Relaxed structures: P-3m1 BaMg2As2(0001) on F-43m GaAs(110)

5 cells of BaMg2As2(0001) on 4 of GaAs(110), with [1-100] along [1-10]; the film is strained by +3.2% and +1.2% in the plane and −1.1% along its normal. The learned potential PET-MAD placed the film on the substrate, for up to three pairs of terminations. DFT then relaxed up to 6 Å on each side of the interface, with the rest of the substrate held and the rest of the film rigid, and the same atoms of each slab alone.

The strained slab of P-3m1 BaMg2As2(0001) alone (30 As, 15 Ba and 30 Mg atoms), relaxed in r2SCAN+rVV10:
75
Lattice="-7.9899 0 0 -3.9949 -11.2994 0 0 0 34.56" pbc="T T F"
Mg -9.478 -9.831 6.95
Mg -5.483 -7.571 6.95
Mg -9.478 -5.312 6.95
Mg -5.483 -3.052 6.95
Mg -1.488 -0.792 6.95
As -4.144 -9.832 7.497
As -8.139 -7.572 7.497
As -4.144 -5.312 7.497
As -8.139 -3.052 7.497
As -4.144 -0.792 7.497
Ba -6.81 -9.83 9.656
Ba -2.815 -7.57 9.656
Ba -6.809 -5.31 9.656
Ba -2.815 -3.05 9.656
Ba -6.81 -0.791 9.656
As -9.465 -9.831 11.726
As -5.47 -7.571 11.726
As -9.465 -5.311 11.726
As -5.47 -3.051 11.726
As -1.475 -0.791 11.726
Mg -4.132 -9.831 12.516
Mg -8.127 -7.572 12.516
Mg -4.132 -5.312 12.516
Mg -8.127 -3.052 12.516
Mg -4.132 -0.792 12.516
Mg -9.471 -9.834 14.406
Mg -5.476 -7.574 14.406
Mg -9.471 -5.314 14.406
Mg -5.477 -3.054 14.406
Mg -1.482 -0.794 14.406
As -4.139 -9.832 15.197
As -8.134 -7.572 15.197
As -4.139 -5.312 15.197
As -8.134 -3.053 15.197
As -4.139 -0.793 15.197
Ba -6.801 -9.833 17.283
Ba -2.806 -7.573 17.283
Ba -6.801 -5.313 17.283
Ba -2.807 -3.053 17.283
Ba -6.801 -0.793 17.283
As -9.465 -9.831 19.367
As -5.47 -7.571 19.367
As -9.465 -5.311 19.367
As -5.47 -3.051 19.367
As -1.475 -0.791 19.367
Mg -4.132 -9.831 20.157
Mg -8.127 -7.572 20.157
Mg -4.132 -5.312 20.157
Mg -8.127 -3.052 20.157
Mg -4.132 -0.792 20.157
Mg -9.471 -9.834 22.047
Mg -5.476 -7.574 22.047
Mg -9.471 -5.314 22.047
Mg -5.477 -3.054 22.047
Mg -1.482 -0.794 22.047
As -4.139 -9.832 22.838
As -8.134 -7.572 22.838
As -4.139 -5.312 22.838
As -8.134 -3.053 22.838
As -4.139 -0.793 22.838
Ba -6.795 -9.832 24.907
Ba -2.8 -7.572 24.907
Ba -6.795 -5.312 24.907
Ba -2.801 -3.052 24.907
Ba -6.796 -0.792 24.907
As -9.466 -9.836 27.065
As -5.471 -7.576 27.065
As -9.466 -5.316 27.065
As -5.471 -3.057 27.065
As -1.476 -0.797 27.065
Mg -4.133 -9.833 27.61
Mg -8.127 -7.573 27.61
Mg -4.133 -5.313 27.61
Mg -8.127 -3.053 27.61
Mg -4.133 -0.793 27.61
